Relaxed structures from a DFT study of the reaction O-H* + (O)2Ti(OiPr)2* → (O)3Ti(OiPr)* + iPrOH (later ligand exchange; following O-H* + Ti(OiPr)4 → O-Ti(OiPr)3* + iPrOH and then O-H* + O-Ti(OiPr)3* → (O)2Ti(OiPr)2* + iPrOH; the grafted Ti is bonded to two O of the surface) on hydroxylated anatase TiO2(001), with 4.7 terminal OH per nm²

They can include metastable forms and reference structures, such as a clean host or a free molecule. Learned potentials proposed many of the starting structures, and made any amorphous part.

A slab (C3H16O79Ti37), relaxed in r2SCAN+rVV10 with the first 63 atoms held:
135
Lattice="11.3252 0 0 0 11.3252 0 0 0 30" pbc="T T F"
H 8.209 0.358 6
H 1.219 0.565 6.51
H 5.074 3.08 6.616
O 7.602 0.597 6.709
H 11.316 2.146 6.725
O 0.296 0.587 6.818
O 3.492 0.589 6.821
H 3.692 1.567 6.768
H 7.426 2.144 6.76
O 11.254 3.138 6.788
O 4.137 3.077 6.883
O 7.269 3.125 6.881
O 0.017 5.879 7.621
O 3.733 5.895 7.627
O 7.56 5.909 7.598
O 11.28 9.149 7.622
O 3.805 9.166 7.598
O 7.571 9.197 7.658
Ti 11.31 4.165 8.206
Ti 3.755 10.856 8.22
Ti 7.536 10.867 8.233
Ti 3.772 4.221 8.28
Ti 7.527 4.213 8.252
Ti 11.322 10.812 8.269
Ti -0.001 7.499 8.414
Ti 3.772 7.538 8.405
Ti 7.549 7.511 8.417
O 9.453 11.131 8.65
O 5.666 11.151 8.643
O 1.91 3.917 8.657
O 9.411 4.004 8.693
O 5.644 4.198 8.778
O 5.663 7.532 8.775
O 9.434 7.519 8.785
O 1.884 7.566 8.78
O 1.871 10.9 8.752
O 3.765 3.738 10.233
O 7.541 3.722 10.218
O 11.323 3.737 10.187
O 7.551 11.246 10.197
O 11.315 11.25 10.237
O 3.781 11.277 10.204
O 3.774 7.502 10.328
O 7.546 7.479 10.333
O 11.324 7.494 10.337
Ti 1.874 3.714 10.639
Ti 9.431 3.734 10.633
Ti 5.655 11.305 10.639
Ti 9.438 11.298 10.65
Ti 5.659 3.75 10.664
Ti 1.887 7.501 10.727
Ti 5.658 7.518 10.728
Ti 9.437 7.51 10.728
Ti 1.89 11.271 10.658
O 1.876 1.839 11.058
O 5.665 1.846 11.06
O 9.434 1.844 11.06
O 1.883 5.615 11.093
O 5.657 5.632 11.125
O 9.435 5.617 11.103
O 1.894 9.389 11.119
O 5.66 9.404 11.093
O 9.427 9.398 11.096
O 1.889 11.276 12.624
O 5.666 11.297 12.636
O 9.437 11.3 12.637
O 1.885 3.711 12.68
O 5.682 3.725 12.69
O 9.4 3.717 12.683
O 1.871 7.516 12.655
O 5.642 7.514 12.696
O 9.451 7.507 12.693
Ti 1.88 9.403 13.041
Ti 5.656 9.419 13.03
Ti 9.444 9.413 13.03
Ti 1.885 1.836 13.063
Ti 5.674 1.867 13.091
Ti 9.446 1.861 13.116
Ti 1.867 5.612 13.087
Ti 5.643 5.613 13.146
Ti 9.431 5.594 13.134
O 0.001 9.407 13.442
O 3.768 9.372 13.438
O 7.549 9.371 13.412
O 0 1.835 13.531
O 3.798 1.795 13.501
O 11.311 5.565 13.541
O 7.546 1.782 13.563
O 3.753 5.562 13.551
O 7.535 5.62 13.584
O 1.858 6.192 14.926
O 1.925 1.442 14.958
O 1.886 9.466 15.007
O 5.668 9.463 14.971
O 9.427 9.498 14.971
O 9.447 1.72 15.109
O 5.641 1.767 15.119
O 5.619 5.86 15.099
O 9.448 5.877 15.086
Ti 7.549 9.413 15.324
Ti 3.772 9.395 15.357
Ti 11.32 9.471 15.373
Ti 3.768 1.379 15.452
Ti 7.55 1.444 15.528
Ti 0.037 1.452 15.521
Ti 3.712 6.094 15.514
Ti 7.534 6.073 15.546
Ti 0.004 6.166 15.506
O 7.55 7.802 16.119
O 3.843 11.071 16.128
O 7.547 11.108 16.103
O 3.808 7.8 16.175
O 11.253 7.855 16.168
O 11.291 11.102 16.189
O 0.516 2.556 16.811
O 3.233 4.986 16.796
O 3.368 2.511 16.931
O 0.425 5.134 16.883
O 7.537 5.052 16.974
O 7.535 2.472 17.081
H 7.536 4.062 17.078
H 4.123 3.061 17.188
Ti 1.725 3.901 17.341
H 8.047 2.151 17.83
H 10.338 3.885 18.993
O 1.691 3.911 19.098
H 10.917 2.347 19.666
C 10.783 3.412 19.87
C 0.795 4.049 20.202
H 0.661 5.127 20.354
H 10.099 3.526 20.713
H 1.609 2.365 21.264
C 1.458 3.435 21.419
H 2.425 3.901 21.605
H 0.828 3.574 22.299
